Relaxed surfaces of MgCd2Se3 (Imm2)

Miller indices refer to the conventional cell with roughly a = 4.3 Å, b = 13.0 Å, c = 6.1 Å. A slab's termination, or an adsorbate's site, needn't be the most stable one. Unless it was free, the lattice is the bulk crystal's, which may come from another functional.

A (010) slab with H added as an adsorbate (Cd8HMg4Se12), relaxed in r2SCAN+rVV10 with the first 16 atoms held:
25
Lattice="4.2788 6.0345 0 -4.2788 6.0345 0 0 0 25.0302" pbc="T T F"
Se -2.139 7.599 5.794
Se 2.139 7.599 5.794
Cd 0 0.326 6.499
Cd 0 6.36 6.499
Mg -2.139 8.964 7.938
Mg 2.139 8.964 7.938
Se 0 4.339 8.133
Se 0 10.373 8.133
Se -2.139 7.48 10.073
Se 2.139 7.48 10.073
Cd 0 5.923 10.278
Cd 0 11.957 10.278
Cd -2.139 8.94 12.252
Cd 2.139 8.94 12.252
Se 0 4.463 12.457
Se 0 10.497 12.457
Se 2.218 7.325 14.373
Se -2.111 7.381 14.43
Mg 0.061 5.993 14.59
Mg 0.061 11.94 14.586
Cd -2.011 3.601 15.675
Cd 1.959 3.34 16.018
Se 0.024 4.758 16.833
Se -0.235 10.727 16.883
H 3.104 5.65 17.563

A (010) slab with H added as an adsorbate (Cd8HMg4Se12, net moment 1 μB), relaxed in r2SCAN+rVV10 with the first 16 atoms held:
25
Lattice="4.2788 6.0345 0 -4.2788 6.0345 0 0 0 25.0302" pbc="T T F"
Se -2.139 7.599 5.794
Se 2.139 7.599 5.794
Cd 0 0.326 6.499
Cd 0 6.36 6.499
Mg -2.139 8.964 7.938
Mg 2.139 8.964 7.938
Se 0 4.339 8.133
Se 0 10.373 8.133
Se -2.139 7.48 10.073
Se 2.139 7.48 10.073
Cd 0 5.923 10.278
Cd 0 11.957 10.278
Cd -2.139 8.94 12.252
Cd 2.139 8.94 12.252
Se 0 4.463 12.457
Se 0 10.497 12.457
Se 2.281 7.262 14.333
Se -2.057 7.428 14.462
Mg -4.118 5.871 14.637
Mg 0.087 5.996 14.594
Cd -2 3.561 15.558
Cd 2.052 3.387 16.079
Se -0.013 4.691 16.793
Se -0.211 10.831 17.004
H 3.082 5.709 17.651

A (010) slab with H added as an adsorbate (Cd8HMg4Se12, net moment 1 μB), relaxed in r2SCAN+rVV10 with the first 16 atoms held:
25
Lattice="4.2788 6.0345 0 -4.2788 6.0345 0 0 0 25.0302" pbc="T T F"
Se -2.139 7.599 5.794
Se 2.139 7.599 5.794
Cd 0 0.326 6.499
Cd 0 6.36 6.499
Mg -2.139 8.964 7.938
Mg 2.139 8.964 7.938
Se 0 4.339 8.133
Se 0 10.373 8.133
Se -2.139 7.48 10.073
Se 2.139 7.48 10.073
Cd 0 5.923 10.278
Cd 0 11.957 10.278
Cd -2.139 8.94 12.252
Cd 2.139 8.94 12.252
Se 0 4.463 12.457
Se 0 10.497 12.457
Se -2.14 7.378 14.422
Mg 4.228 6.054 14.452
Se 2.11 7.446 14.458
Mg 0.015 5.946 14.601
Cd 1.979 3.367 16.023
Se 0.151 10.325 16.401
Se 0.036 4.731 16.839
Cd -1.667 2.645 16.882
H -0.186 11.221 17.517

A (010) slab with H added as an adsorbate (Cd8HMg4Se12, net moment 0.8 μB), relaxed in r2SCAN+rVV10 with the first 16 atoms held:
25
Lattice="4.2788 6.0345 0 -4.2788 6.0345 0 0 0 25.0302" pbc="T T F"
Se -2.139 7.599 5.794
Se 2.139 7.599 5.794
Cd 0 0.326 6.499
Cd 0 6.36 6.499
Mg -2.139 8.964 7.938
Mg 2.139 8.964 7.938
Se 0 4.339 8.133
Se 0 10.373 8.133
Se -2.139 7.48 10.073
Se 2.139 7.48 10.073
Cd 0 5.923 10.278
Cd 0 11.957 10.278
Cd -2.139 8.94 12.252
Cd 2.139 8.94 12.252
Se 0 4.463 12.457
Se 0 10.497 12.457
Se 2.139 7.348 14.416
Mg 0.048 5.888 14.579
Mg -0.047 11.924 14.574
Se -2.139 7.277 14.881
Cd -2.136 3.298 16.062
Cd 2.142 3.533 16.191
H -2.142 6.6 16.299
Se -0.058 4.628 16.8
Se 0.063 10.664 16.797

A (010) slab with H added as an adsorbate (Cd8HMg4Se12, net moment 1 μB), relaxed in r2SCAN+rVV10 with the first 16 atoms held:
25
Lattice="4.2788 6.0345 0 -4.2788 6.0345 0 0 0 25.0302" pbc="T T F"
Se -2.139 7.599 5.794
Se 2.139 7.599 5.794
Cd 0 0.326 6.499
Cd 0 6.36 6.499
Mg -2.139 8.964 7.938
Mg 2.139 8.964 7.938
Se 0 4.339 8.133
Se 0 10.373 8.133
Se -2.139 7.48 10.073
Se 2.139 7.48 10.073
Cd 0 5.923 10.278
Cd 0 11.957 10.278
Cd -2.139 8.94 12.252
Cd 2.139 8.94 12.252
Se 0 4.463 12.457
Se 0 10.497 12.457
Se -2.153 7.352 14.383
Se 2.122 7.397 14.429
Mg -0.003 5.958 14.556
Mg -0.033 11.988 14.591
Cd -2.248 3.386 16.061
Cd 2.099 3.151 16.283
Se -0.117 10.638 16.745
Se -0.128 4.678 16.781
H 0.78 2.528 17.397
